Relaxed structures from a DFT study of an adatom of H on free-standing monolayer 2H-MoSe2

They can include metastable forms and reference structures, such as a clean host or a free molecule. Learned potentials proposed many of the starting structures, and made any amorphous part.

A slab (HMo36Se72, charge -2, net moment 1 μB), relaxed in r2SCAN+rVV10:
109
Lattice="19.822 0 0 -9.911 17.1663 0 0 0 19" pbc="T T F"
Se 3.302 1.932 7.212
Se 6.609 1.908 7.239
Se 4.955 4.779 7.246
Se -4.934 16.198 7.212
Se -1.642 16.207 7.246
Se 0.002 1.877 7.302
Se 9.918 1.906 7.253
Se 13.223 1.906 7.269
Se 16.529 1.902 7.28
Se -1.646 4.756 7.282
Se 1.644 4.764 7.266
Se 8.262 4.775 7.253
Se 11.567 4.771 7.265
Se 14.874 4.767 7.276
Se -3.304 7.63 7.278
Se -0.002 7.627 7.274
Se 3.3 7.633 7.264
Se 6.607 7.635 7.263
Se 9.914 7.637 7.269
Se 13.218 7.636 7.276
Se -4.963 10.501 7.282
Se -1.655 10.489 7.274
Se 1.65 10.489 7.27
Se 4.958 10.494 7.272
Se 8.26 10.499 7.273
Se 11.563 10.502 7.281
Se -3.311 13.347 7.266
Se 0.002 13.346 7.264
Se -6.632 13.368 7.303
Se 3.308 13.351 7.272
Se 6.615 13.356 7.284
Se 9.923 13.371 7.311
Se -8.28 16.201 7.286
Se 1.656 16.21 7.263
Se 4.963 16.209 7.273
Se 8.282 16.213 7.311
Mo 3.329 0.014 8.811
Mo 9.908 -0.001 8.908
Mo 1.673 2.855 8.916
Mo 4.95 2.866 8.887
Mo 8.261 2.862 8.899
Mo 11.562 2.86 8.915
Mo 14.871 2.859 8.928
Mo 18.17 2.854 8.943
Mo -3.298 5.72 8.932
Mo 0.002 5.721 8.929
Mo 3.305 5.721 8.912
Mo 6.606 5.72 8.909
Mo 9.91 5.722 8.915
Mo 13.215 5.722 8.925
Mo -4.954 8.589 8.932
Mo -1.649 8.584 8.931
Mo 1.651 8.583 8.924
Mo 4.954 8.582 8.92
Mo 8.256 8.586 8.923
Mo 11.563 8.588 8.929
Mo -3.303 11.446 8.929
Mo 0 11.443 8.924
Mo 3.3 11.442 8.925
Mo 6.607 11.443 8.932
Mo 9.904 11.438 8.935
Mo 13.209 11.447 8.943
Mo -4.95 14.327 8.916
Mo -1.652 14.308 8.912
Mo 1.65 14.304 8.919
Mo 4.954 14.305 8.932
Mo -3.302 17.159 8.887
Mo 3.305 17.161 8.922
Mo 6.598 17.164 8.934
Mo -8.279 14.344 8.998
Mo 8.252 14.301 8.96
Mo -9.887 17.129 8.998
Se 3.314 1.866 10.543
Se 6.6 1.903 10.538
Se -4.987 16.241 10.544
Se 0.019 1.92 10.597
Se 9.904 1.907 10.562
Se 13.21 1.907 10.574
Se 16.514 1.903 10.593
Se -1.646 4.769 10.588
Se 1.664 4.759 10.572
Se 4.955 4.755 10.56
Se 8.255 4.762 10.562
Se 11.558 4.765 10.571
Se 14.867 4.767 10.581
Se -3.302 7.63 10.584
Se 0.005 7.629 10.584
Se 3.305 7.623 10.573
Se 6.604 7.621 10.57
Se 9.908 7.625 10.574
Se 13.214 7.63 10.581
Se -4.952 10.495 10.588
Se -1.65 10.495 10.584
Se 1.649 10.489 10.579
Se 4.951 10.484 10.579
Se 8.252 10.483 10.589
Se 11.557 10.489 10.593
Se 6.591 13.342 10.598
Se 9.895 13.335 10.616
Se -6.586 13.362 10.597
Se -3.305 13.367 10.572
Se -0.005 13.355 10.573
Se 3.296 13.351 10.579
Se -1.664 16.219 10.56
Se 1.642 16.214 10.57
Se 4.945 16.21 10.589
Se 8.237 16.207 10.616
Se -8.371 16.148 10.81
H 10.344 15.511 11.788

A slab (HMo36Se72, net moment 1 μB), relaxed in r2SCAN+rVV10:
109
Lattice="19.822 0 0 -9.911 17.1663 0 0 0 19" pbc="T T F"
Se -0.012 1.911 7.846
Se 3.29 1.906 7.843
Se 6.604 1.906 7.842
Se 9.916 1.906 7.842
Se 13.231 1.906 7.844
Se 16.531 1.911 7.846
Se -1.651 4.843 7.796
Se 1.643 4.776 7.844
Se 4.949 4.763 7.844
Se 8.26 4.761 7.842
Se 11.571 4.763 7.844
Se 14.878 4.776 7.844
Se 3.301 7.628 7.841
Se 6.606 7.617 7.842
Se 9.914 7.617 7.842
Se 13.22 7.628 7.842
Se -3.305 7.654 7.843
Se 0.004 7.654 7.843
Se -4.955 10.5 7.841
Se -1.651 10.507 7.841
Se 1.654 10.501 7.841
Se 4.952 10.477 7.841
Se 8.26 10.47 7.842
Se 11.568 10.477 7.841
Se 6.6 13.319 7.841
Se 9.92 13.319 7.841
Se -6.609 13.351 7.843
Se -3.304 13.36 7.842
Se 0.002 13.36 7.842
Se 3.308 13.351 7.843
Se 8.26 16.125 7.808
Se -8.267 16.204 7.833
Se -4.962 16.215 7.844
Se -1.651 16.217 7.843
Se 1.661 16.215 7.844
Se 4.966 16.205 7.834
Mo 6.605 0.002 9.499
Mo 9.916 0.002 9.5
H 18.174 0.838 9.5
Mo 1.646 2.871 9.499
Mo 4.95 2.855 9.499
Mo 8.26 2.856 9.499
Mo 11.571 2.855 9.499
Mo 14.874 2.871 9.499
Mo -1.652 3.022 9.5
Mo -3.292 5.748 9.5
Mo -0.01 5.747 9.5
Mo 3.297 5.723 9.499
Mo 6.607 5.712 9.499
Mo 9.914 5.712 9.5
Mo 13.223 5.723 9.5
Mo -4.958 8.597 9.5
Mo -1.651 8.605 9.5
Mo 1.657 8.597 9.5
Mo 4.954 8.573 9.5
Mo 8.26 8.568 9.5
Mo 11.566 8.573 9.5
Mo -6.608 11.444 9.5
Mo 3.307 11.444 9.5
Mo 6.605 11.42 9.5
Mo 9.915 11.42 9.5
Mo -3.304 11.455 9.5
Mo 0.002 11.455 9.5
Mo -4.959 14.308 9.5
Mo -1.651 14.312 9.5
Mo 1.657 14.308 9.5
Mo 4.962 14.3 9.5
Mo 8.26 14.254 9.5
Mo 11.558 14.3 9.499
Mo 6.632 17.103 9.5
Mo 9.889 17.102 9.5
Mo -6.624 17.161 9.499
Mo 3.323 17.161 9.5
Se -0.011 1.912 11.152
Se 3.29 1.906 11.155
Se 6.604 1.906 11.157
Se 9.916 1.906 11.157
Se 13.231 1.906 11.155
Se 16.531 1.912 11.153
Se -1.651 4.842 11.204
Se 1.643 4.776 11.155
Se 4.949 4.762 11.155
Se 8.26 4.76 11.157
Se 11.571 4.762 11.155
Se 14.877 4.776 11.155
Se 3.301 7.628 11.158
Se 6.606 7.617 11.157
Se 9.914 7.617 11.157
Se 13.219 7.628 11.158
Se -3.305 7.654 11.157
Se 0.004 7.654 11.157
Se -4.955 10.5 11.158
Se -1.651 10.507 11.159
Se 1.654 10.5 11.158
Se 4.952 10.477 11.158
Se 8.26 10.47 11.157
Se 11.568 10.477 11.158
Se 6.6 13.319 11.158
Se 9.92 13.319 11.158
Se -6.609 13.351 11.156
Se -3.304 13.36 11.157
Se 0.002 13.36 11.157
Se 3.308 13.351 11.157
Se 8.26 16.125 11.191
Se -8.267 16.204 11.166
Se -4.962 16.215 11.155
Se -1.651 16.218 11.157
Se 1.661 16.215 11.155
Se 4.966 16.205 11.166

A slab (HMo36Se72, net moment 1 μB), relaxed in HSE06:
109
Lattice="19.6876 0 0 -9.8438 17.05 0 0 0 19" pbc="T T F"
Se 6.558 1.893 7.85
Se 9.85 1.893 7.85
Se 8.204 4.727 7.85
Se -1.64 4.83 7.795
Se -3.285 7.609 7.85
Se 0.005 7.609 7.85
Se 3.278 7.576 7.849
Se 13.13 7.576 7.849
Se -4.922 10.432 7.848
Se -1.64 10.44 7.848
Se 1.642 10.432 7.848
Se 4.917 10.404 7.849
Se 8.204 10.397 7.849
Se 11.49 10.404 7.849
Se 6.554 13.225 7.849
Se 9.854 13.225 7.849
Se -6.564 13.26 7.85
Se -3.282 13.272 7.849
Se 0.002 13.272 7.849
Se 3.284 13.26 7.85
Se 8.204 16.007 7.817
Se -8.211 16.091 7.838
Se 4.931 16.091 7.838
Se -0.021 1.896 7.863
Se 3.264 1.893 7.851
Se 13.143 1.893 7.85
Se 16.429 1.896 7.863
Se 1.629 4.742 7.854
Se 4.914 4.729 7.852
Se 11.494 4.729 7.852
Se 14.779 4.743 7.853
Se 6.561 7.563 7.85
Se 9.847 7.563 7.85
Se -4.931 16.106 7.853
Se -1.64 16.109 7.85
Se 1.651 16.107 7.853
Mo 6.559 0.003 9.5
Mo 9.849 0.003 9.5
H 18.046 0.804 9.499
Mo 1.634 2.849 9.5
Mo 4.914 2.833 9.5
Mo 8.204 2.836 9.5
Mo 11.494 2.834 9.5
Mo 14.773 2.849 9.5
Mo -1.64 3.034 9.5
Mo -3.27 5.718 9.5
Mo -0.01 5.718 9.5
Mo 3.273 5.685 9.5
Mo 6.561 5.672 9.5
Mo 9.847 5.672 9.5
Mo 13.134 5.685 9.5
Mo -4.927 8.542 9.5
Mo 1.647 8.542 9.5
Mo 4.92 8.513 9.5
Mo 8.204 8.507 9.5
Mo 11.488 8.513 9.5
Mo -1.64 8.553 9.5
Mo 6.559 11.34 9.5
Mo 9.849 11.34 9.5
Mo -6.564 11.367 9.5
Mo -3.282 11.38 9.5
Mo 0.002 11.38 9.5
Mo 3.284 11.367 9.5
Mo -4.926 14.211 9.5
Mo -1.64 14.217 9.5
Mo 1.646 14.211 9.5
Mo 4.927 14.2 9.5
Mo 8.204 14.15 9.5
Mo 11.481 14.2 9.5
Mo -6.583 17.045 9.5
Mo 3.304 17.045 9.5
Mo 6.586 16.976 9.5
Mo 9.822 16.975 9.5
Se -0.022 1.896 11.138
Se 3.264 1.893 11.15
Se 13.144 1.893 11.15
Se 16.429 1.896 11.138
Se 1.628 4.743 11.147
Se 4.914 4.729 11.148
Se 11.494 4.729 11.148
Se 14.779 4.743 11.147
Se -3.285 7.609 11.15
Se -4.931 16.106 11.148
Se -1.64 16.109 11.15
Se 1.651 16.107 11.147
Se 6.558 1.893 11.151
Se 9.85 1.893 11.151
Se 8.204 4.727 11.15
Se -1.64 4.83 11.205
Se 0.005 7.609 11.15
Se 3.278 7.576 11.151
Se 6.561 7.563 11.15
Se 9.847 7.563 11.15
Se 13.13 7.576 11.151
Se -4.922 10.432 11.152
Se -1.64 10.44 11.152
Se 1.642 10.432 11.152
Se 4.917 10.404 11.151
Se 8.204 10.397 11.151
Se 11.49 10.404 11.151
Se 6.554 13.225 11.152
Se 9.854 13.225 11.152
Se -6.564 13.26 11.151
Se -3.282 13.272 11.151
Se 0.002 13.272 11.151
Se 3.284 13.26 11.151
Se 8.204 16.007 11.184
Se -8.211 16.091 11.162
Se 4.931 16.091 11.162

A slab (HMo36Se72, charge +1), relaxed in HSE06:
109
Lattice="19.6876 0 0 -9.8438 17.05 0 0 0 19" pbc="T T F"
Se 0.022 1.897 7.185
Se 3.296 1.89 7.186
Se 6.575 1.89 7.174
Se 9.854 1.89 7.174
Se 13.133 1.89 7.186
Se 16.406 1.897 7.185
Se -1.629 4.724 7.186
Se 1.656 4.733 7.177
Se 4.936 4.73 7.174
Se 8.214 4.73 7.173
Se 11.493 4.73 7.174
Se 14.773 4.733 7.177
Se -3.27 7.57 7.175
Se 0.012 7.57 7.175
Se 3.293 7.571 7.174
Se 6.575 7.569 7.174
Se 9.854 7.569 7.174
Se 13.136 7.571 7.174
Se -4.912 10.413 7.175
Se -1.629 10.413 7.174
Se 1.653 10.413 7.175
Se 4.932 10.407 7.177
Se 8.214 10.409 7.186
Se 11.497 10.407 7.177
Se 6.571 13.24 7.185
Se 9.857 13.24 7.184
Se -6.556 13.257 7.186
Se -3.271 13.256 7.174
Se 0.012 13.256 7.175
Se 3.297 13.257 7.186
Se -8.178 16.101 7.184
Se -4.905 16.098 7.177
Se -1.629 16.097 7.174
Se 1.647 16.098 7.177
Se 4.92 16.102 7.185
Se 8.214 16.096 7.259
Mo -1.629 2.827 8.84
Mo 1.656 2.847 8.837
Mo 4.939 2.839 8.828
Mo 8.214 2.836 8.825
Mo 11.49 2.839 8.828
Mo 14.773 2.848 8.837
Mo -3.274 5.678 8.829
Mo 0.016 5.678 8.829
Mo 3.297 5.678 8.827
Mo 6.575 5.676 8.825
Mo 9.854 5.676 8.825
Mo 13.132 5.678 8.826
Mo -4.911 8.518 8.825
Mo -1.629 8.517 8.825
Mo 1.652 8.518 8.825
Mo 4.934 8.514 8.827
Mo 8.214 8.511 8.828
Mo 11.495 8.514 8.826
Mo -6.552 11.356 8.829
Mo -3.271 11.361 8.825
Mo 0.012 11.361 8.825
Mo 3.294 11.356 8.829
Mo 6.565 11.351 8.837
Mo 9.864 11.35 8.837
Mo -8.199 14.206 8.84
Mo -4.907 14.205 8.829
Mo -1.629 14.202 8.825
Mo 1.649 14.205 8.829
Mo 4.94 14.206 8.84
Mo -6.538 17.041 8.837
Mo -3.267 17.046 8.826
Mo 0.008 17.046 8.826
Mo 3.28 17.041 8.837
Mo 0.076 0.03 8.853
Mo 16.353 0.031 8.854
Mo 8.215 14.128 8.853
Se 8.215 16.096 10.352
Se 0.03 1.922 10.501
Se 3.307 1.896 10.483
Se 6.579 1.89 10.478
Se 9.85 1.89 10.478
Se 13.122 1.896 10.483
Se 16.399 1.922 10.501
Se -1.629 4.736 10.479
Se 1.66 4.744 10.484
Se 4.938 4.733 10.478
Se 8.215 4.73 10.476
Se 11.491 4.733 10.478
Se 14.769 4.745 10.484
Se -3.27 7.574 10.477
Se 0.011 7.574 10.477
Se 3.293 7.571 10.477
Se 6.573 7.566 10.478
Se 9.856 7.566 10.478
Se 13.136 7.571 10.477
Se -4.908 10.411 10.477
Se -1.629 10.413 10.474
Se 1.649 10.411 10.477
Se 4.924 10.398 10.484
Se 8.215 10.397 10.483
Se 11.505 10.398 10.483
Se 6.554 13.222 10.501
Se 9.876 13.221 10.501
Se -6.545 13.251 10.479
Se -3.267 13.253 10.477
Se 0.008 13.253 10.477
Se 3.287 13.251 10.479
Se -8.153 16.095 10.501
Se -4.894 16.096 10.483
Se -1.629 16.096 10.477
Se 1.635 16.096 10.484
Se 4.894 16.095 10.501
H 8.22 16.093 11.827

A slab (HMo36Se72, net moment 1 μB), relaxed in HSE06:
109
Lattice="19.6876 0 0 -9.8438 17.05 0 0 0 19" pbc="T T F"
Se 3.283 1.908 7.233
Se 6.564 1.897 7.221
Se 9.846 1.895 7.218
Se 13.13 1.891 7.23
Se 16.409 1.898 7.224
Se 0.02 1.956 7.193
Se -1.641 4.743 7.23
Se 4.924 4.74 7.219
Se 8.205 4.735 7.219
Se 11.485 4.734 7.218
Se 14.766 4.738 7.22
Se 1.647 4.761 7.219
Se -3.283 7.581 7.218
Se -0.004 7.585 7.217
Se 3.275 7.581 7.217
Se 6.56 7.574 7.219
Se 9.843 7.575 7.221
Se 13.125 7.576 7.22
Se -4.923 10.419 7.22
Se -1.645 10.422 7.219
Se 1.632 10.42 7.217
Se 4.904 10.401 7.219
Se 8.192 10.411 7.233
Se 11.483 10.414 7.225
Se 6.518 13.212 7.193
Se 9.855 13.244 7.238
Se -6.555 13.257 7.223
Se -3.282 13.263 7.22
Se -0.004 13.261 7.218
Se 3.275 13.258 7.231
Se -8.182 16.102 7.237
Se -4.917 16.107 7.225
Se -1.639 16.104 7.22
Se 1.639 16.102 7.22
Se 4.92 16.098 7.224
Se 8.25 16.076 7.336
Mo 3.3 0.009 8.881
Mo 6.57 0.003 8.871
Mo 9.846 0.001 8.87
Mo 16.35 0.032 8.884
Mo 0.106 0.153 8.893
Mo -1.631 2.845 8.88
Mo 8.207 2.841 8.869
Mo 11.484 2.842 8.871
Mo 1.64 2.885 8.88
Mo 4.929 2.851 8.873
Mo 14.774 2.851 8.877
Mo -3.287 5.692 8.871
Mo 0.005 5.699 8.872
Mo 3.285 5.696 8.871
Mo 6.564 5.683 8.869
Mo 9.846 5.68 8.869
Mo 13.125 5.681 8.87
Mo -4.921 8.524 8.87
Mo -1.644 8.528 8.869
Mo 1.634 8.528 8.87
Mo 4.913 8.515 8.871
Mo 8.198 8.514 8.873
Mo 11.486 8.517 8.871
Mo 6.525 11.345 8.88
Mo 9.845 11.346 8.881
Mo -6.558 11.363 8.875
Mo -3.283 11.367 8.87
Mo -0.004 11.368 8.869
Mo 3.27 11.355 8.873
Mo 8.123 14.041 8.893
Mo -8.175 14.192 8.884
Mo -4.916 14.207 8.875
Mo -1.64 14.208 8.87
Mo 1.63 14.209 8.872
Mo 4.923 14.198 8.88
Mo 3.277 17.038 8.877
Se 8.253 16.074 10.335
Se 3.291 1.914 10.522
Se 6.568 1.897 10.521
Se 9.844 1.895 10.521
Se 13.123 1.896 10.519
Se 16.403 1.914 10.536
Se 4.926 4.743 10.522
Se 8.205 4.735 10.519
Se 11.484 4.735 10.521
Se 14.763 4.745 10.524
Se -1.643 4.752 10.518
Se 1.65 4.771 10.529
Se -3.283 7.583 10.522
Se -0.005 7.588 10.523
Se 3.275 7.581 10.523
Se 6.558 7.571 10.522
Se 9.844 7.572 10.521
Se 13.126 7.575 10.52
Se -4.919 10.416 10.522
Se -1.644 10.421 10.52
Se 1.629 10.418 10.523
Se 4.896 10.394 10.529
Se 8.191 10.401 10.522
Se 11.49 10.405 10.525
Se 9.866 13.225 10.534
Se -6.545 13.251 10.533
Se -3.277 13.26 10.522
Se -0.006 13.259 10.522
Se 3.266 13.254 10.519
Se -8.16 16.102 10.535
Se -4.907 16.105 10.525
Se -1.637 16.103 10.52
Se 1.631 16.1 10.525
Se 4.903 16.095 10.536
Se 0.023 1.98 10.575
Se 6.499 13.198 10.575
H 8.182 16.115 11.807

A slab (HMo36Se72, charge +1), relaxed in rev-vdW-DF2:
109
Lattice="19.8217 0 0 -9.9108 17.1661 0 0 0 19" pbc="T T F"
Se 6.609 1.91 7.142
Se 9.91 1.91 7.142
Se 1.657 4.771 7.146
Se 4.958 4.769 7.142
Se 8.259 4.769 7.141
Se 11.56 4.769 7.142
Se 14.862 4.771 7.147
Se -3.304 7.627 7.143
Se 0.001 7.627 7.143
Se 3.305 7.629 7.142
Se 6.609 7.627 7.142
Se 9.91 7.627 7.143
Se 13.213 7.629 7.143
Se -4.958 10.491 7.143
Se -1.652 10.491 7.142
Se 1.654 10.491 7.143
Se 4.956 10.485 7.147
Se 11.563 10.485 7.147
Se -3.305 13.353 7.143
Se 0.002 13.353 7.143
Se -4.951 16.215 7.146
Se -1.652 16.214 7.142
Se 1.648 16.216 7.146
Se 0.011 1.917 7.154
Se 3.308 1.91 7.154
Se 13.211 1.91 7.155
Se 16.507 1.917 7.154
Se -1.652 4.762 7.155
Se 8.259 10.486 7.155
Se 6.605 13.337 7.154
Se 9.913 13.338 7.154
Se -6.612 13.354 7.155
Se 3.309 13.355 7.155
Se -8.246 16.217 7.153
Se 4.942 16.217 7.154
Se 8.259 16.212 7.231
Mo 0.067 0.039 8.846
Mo 3.316 -0.001 8.829
Mo 6.611 0.004 8.817
Mo 9.908 0.004 8.817
Mo 13.202 -0.001 8.829
Mo 16.451 0.039 8.846
Mo 1.657 2.873 8.829
Mo 4.962 2.865 8.819
Mo 8.259 2.863 8.815
Mo 11.556 2.865 8.82
Mo 14.861 2.873 8.829
Mo 18.17 2.852 8.832
Mo 0.005 5.722 8.82
Mo 3.309 5.723 8.817
Mo 6.609 5.722 8.816
Mo 9.91 5.722 8.816
Mo 13.21 5.723 8.818
Mo 16.514 5.722 8.821
Mo -4.956 8.583 8.816
Mo -1.652 8.582 8.815
Mo 1.653 8.583 8.816
Mo 4.957 8.578 8.818
Mo 8.259 8.575 8.82
Mo 11.561 8.579 8.818
Mo -3.305 11.445 8.815
Mo 0.001 11.445 8.815
Mo 3.306 11.44 8.821
Mo 6.6 11.434 8.83
Mo 9.918 11.434 8.83
Mo 13.212 11.44 8.821
Mo 8.259 14.228 8.846
Mo -4.953 14.309 8.82
Mo -1.652 14.306 8.815
Mo 1.649 14.309 8.82
Mo 4.963 14.31 8.832
Mo 11.555 14.31 8.832
Se 8.259 16.213 10.359
Se 0.019 1.942 10.516
Se 3.319 1.916 10.497
Se 6.613 1.91 10.492
Se 9.905 1.91 10.492
Se 13.199 1.916 10.497
Se 16.499 1.942 10.517
Se -1.651 4.775 10.494
Se 1.661 4.783 10.497
Se 4.961 4.772 10.492
Se 8.259 4.768 10.489
Se 11.558 4.772 10.492
Se 14.858 4.783 10.498
Se -3.303 7.633 10.491
Se 0 7.633 10.49
Se 3.304 7.629 10.49
Se 6.607 7.623 10.492
Se 9.911 7.623 10.493
Se 13.215 7.629 10.491
Se -4.953 10.489 10.491
Se -1.652 10.491 10.487
Se 1.649 10.489 10.49
Se 4.947 10.475 10.498
Se 8.259 10.473 10.498
Se 11.571 10.476 10.498
Se -6.601 13.348 10.494
Se 3.298 13.348 10.493
Se 6.587 13.318 10.517
Se 9.931 13.318 10.517
Se -3.301 13.35 10.49
Se -0.003 13.35 10.49
Se -8.22 16.212 10.516
Se -4.938 16.213 10.497
Se -1.652 16.213 10.49
Se 1.635 16.213 10.497
Se 4.916 16.212 10.516
H 8.256 16.214 11.859

A slab (HMo36Se72, net moment 1 μB), relaxed in rev-vdW-DF2:
109
Lattice="19.8217 0 0 -9.9108 17.1661 0 0 0 19" pbc="T T F"
Se 6.603 1.907 7.244
Se 9.907 1.907 7.236
Se 13.212 1.909 7.232
Se 16.515 1.927 7.216
Se 4.953 4.768 7.248
Se 8.256 4.77 7.241
Se 11.561 4.772 7.236
Se 14.865 4.778 7.234
Se -3.301 7.63 7.244
Se 0.002 7.627 7.249
Se 6.606 7.631 7.248
Se 9.909 7.633 7.244
Se 13.214 7.634 7.24
Se -4.956 10.493 7.246
Se -1.65 10.489 7.246
Se 1.655 10.49 7.249
Se 11.562 10.494 7.248
Se 0.001 13.349 7.244
Se -3.306 13.351 7.246
Se -4.959 16.211 7.248
Se -1.655 16.21 7.24
Se 1.643 16.209 7.234
Se 4.937 16.205 7.217
Se 0.002 1.888 7.274
Se 3.299 1.907 7.254
Se -1.648 4.761 7.252
Se 1.65 4.761 7.256
Se 3.304 7.629 7.251
Se 4.961 10.495 7.256
Se 8.258 10.494 7.254
Se -6.613 13.355 7.254
Se 3.312 13.351 7.252
Se 6.625 13.359 7.273
Se 9.901 13.361 7.275
Se -8.272 16.216 7.275
Se 8.264 16.21 7.293
Mo 3.312 0.002 8.927
Mo 6.608 -0.001 8.916
Mo 9.909 0 8.91
Mo 16.476 0.025 8.86
Mo 1.653 2.858 8.935
Mo 4.956 2.861 8.921
Mo 8.259 2.861 8.912
Mo 11.56 2.863 8.905
Mo 14.865 2.87 8.902
Mo 18.167 2.851 8.926
Mo 0 5.721 8.924
Mo 3.304 5.721 8.923
Mo 6.607 5.722 8.918
Mo 9.911 5.722 8.912
Mo 13.213 5.724 8.91
Mo 16.515 5.722 8.915
Mo -4.955 8.583 8.915
Mo -1.651 8.582 8.919
Mo 1.652 8.583 8.922
Mo 4.956 8.583 8.923
Mo 8.259 8.582 8.921
Mo 11.564 8.583 8.916
Mo -6.607 11.444 8.922
Mo -3.303 11.443 8.918
Mo 0.001 11.444 8.919
Mo 3.304 11.445 8.924
Mo 6.611 11.444 8.935
Mo 9.913 11.435 8.927
Mo -8.254 14.302 8.94
Mo -4.955 14.304 8.922
Mo -1.651 14.305 8.915
Mo 1.651 14.308 8.915
Mo 4.963 14.312 8.926
Mo 3.295 17.163 8.902
Mo 8.267 14.306 8.973
Mo -9.908 17.159 8.974
Se -0.002 1.924 10.616
Se 3.313 1.909 10.602
Se 6.612 1.907 10.588
Se 9.913 1.908 10.582
Se 13.213 1.908 10.572
Se 16.504 1.898 10.577
Se -1.659 4.766 10.592
Se 1.653 4.773 10.599
Se 4.959 4.769 10.593
Se 8.262 4.767 10.586
Se 11.563 4.766 10.582
Se 14.862 4.767 10.584
Se -3.305 7.627 10.589
Se -0.002 7.63 10.595
Se 3.304 7.629 10.595
Se 6.608 7.626 10.593
Se 9.914 7.625 10.588
Se 13.216 7.626 10.587
Se -4.952 10.487 10.591
Se -1.651 10.49 10.591
Se 1.65 10.492 10.595
Se 4.952 10.488 10.599
Se 8.262 10.481 10.602
Se 11.57 10.481 10.595
Se -6.597 13.345 10.603
Se 6.592 13.345 10.616
Se 9.927 13.327 10.613
Se -3.299 13.35 10.591
Se 0.001 13.354 10.589
Se 3.302 13.358 10.592
Se -8.23 16.21 10.613
Se -4.944 16.211 10.595
Se -1.648 16.213 10.587
Se 1.651 16.217 10.584
Se 4.957 16.229 10.577
Se 8.339 16.166 10.75
H 9.373 15.568 11.784

A slab (HMo36Se72, charge -1), relaxed in rev-vdW-DF2:
109
Lattice="19.8217 0 0 -9.9108 17.1661 0 0 0 19" pbc="T T F"
Se 6.6 1.905 7.245
Se 9.905 1.906 7.232
Se 13.212 1.909 7.22
Se 16.519 1.93 7.198
Se -1.645 4.765 7.244
Se 4.949 4.767 7.25
Se 8.255 4.771 7.241
Se 11.561 4.774 7.232
Se 14.867 4.78 7.226
Se -3.3 7.633 7.241
Se 0.002 7.629 7.249
Se 6.605 7.635 7.25
Se 9.909 7.637 7.245
Se 13.215 7.636 7.24
Se -4.956 10.495 7.248
Se -1.651 10.49 7.246
Se 1.653 10.489 7.249
Se 11.564 10.497 7.248
Se -0.001 13.347 7.241
Se 3.31 13.347 7.244
Se -3.308 13.35 7.248
Se -4.961 16.208 7.248
Se -1.657 16.209 7.24
Se 1.643 16.206 7.226
Se 4.937 16.201 7.199
Se -0.002 1.881 7.274
Se 3.294 1.902 7.255
Se 1.646 4.756 7.258
Se 3.303 7.63 7.253
Se 4.963 10.502 7.258
Se 8.259 10.501 7.254
Se -6.615 13.356 7.259
Se 6.63 13.366 7.274
Se 9.901 13.371 7.283
Se -8.281 16.211 7.284
Se 8.28 16.201 7.262
Mo 16.498 0.013 8.818
Mo 1.652 2.852 8.935
Mo 4.952 2.859 8.921
Mo 8.258 2.86 8.91
Mo 11.561 2.862 8.897
Mo 14.868 2.866 8.886
Mo 18.153 2.856 8.911
Mo -3.304 5.724 8.908
Mo -0.004 5.725 8.923
Mo 3.3 5.721 8.924
Mo 6.606 5.723 8.918
Mo 9.912 5.723 8.91
Mo 13.216 5.723 8.905
Mo -4.953 8.583 8.914
Mo -1.651 8.584 8.918
Mo 1.65 8.584 8.924
Mo 4.955 8.586 8.924
Mo 8.259 8.587 8.921
Mo 11.567 8.585 8.916
Mo -6.605 11.443 8.925
Mo -3.301 11.443 8.919
Mo 0 11.443 8.918
Mo 3.299 11.446 8.923
Mo 6.615 11.448 8.934
Mo 9.918 11.438 8.925
Mo -4.954 14.304 8.926
Mo -1.651 14.303 8.914
Mo 1.65 14.305 8.908
Mo 4.952 14.321 8.911
Mo -6.599 17.163 8.925
Mo -3.303 17.162 8.916
Mo 0 17.164 8.905
Mo 3.3 17.162 8.886
Mo -8.251 14.301 8.952
Mo 8.276 14.338 8.986
Mo 9.891 17.135 8.986
Se -0.016 1.92 10.609
Se 3.307 1.902 10.602
Se 6.611 1.906 10.586
Se 9.917 1.907 10.576
Se 13.22 1.904 10.556
Se 16.51 1.87 10.558
Se -1.663 4.761 10.584
Se 1.646 4.768 10.596
Se 4.956 4.767 10.592
Se 8.263 4.766 10.583
Se 11.566 4.763 10.576
Se 14.868 4.758 10.574
Se -3.305 7.625 10.585
Se -0.004 7.631 10.596
Se 3.302 7.63 10.594
Se 6.608 7.63 10.592
Se 9.914 7.627 10.585
Se 13.218 7.624 10.583
Se -4.951 10.486 10.591
Se -1.65 10.49 10.591
Se 1.649 10.493 10.596
Se 4.953 10.495 10.596
Se 8.266 10.49 10.602
Se 11.569 10.484 10.599
Se -6.593 13.343 10.609
Se -3.297 13.35 10.591
Se 9.926 13.339 10.626
Se 0.004 13.355 10.585
Se 3.305 13.365 10.584
Se 6.588 13.359 10.609
Se -8.241 16.205 10.627
Se -4.946 16.21 10.599
Se -1.645 16.213 10.584
Se 1.662 16.216 10.574
Se 4.985 16.238 10.558
Se 8.369 16.149 10.801
H 9.503 15.493 11.802
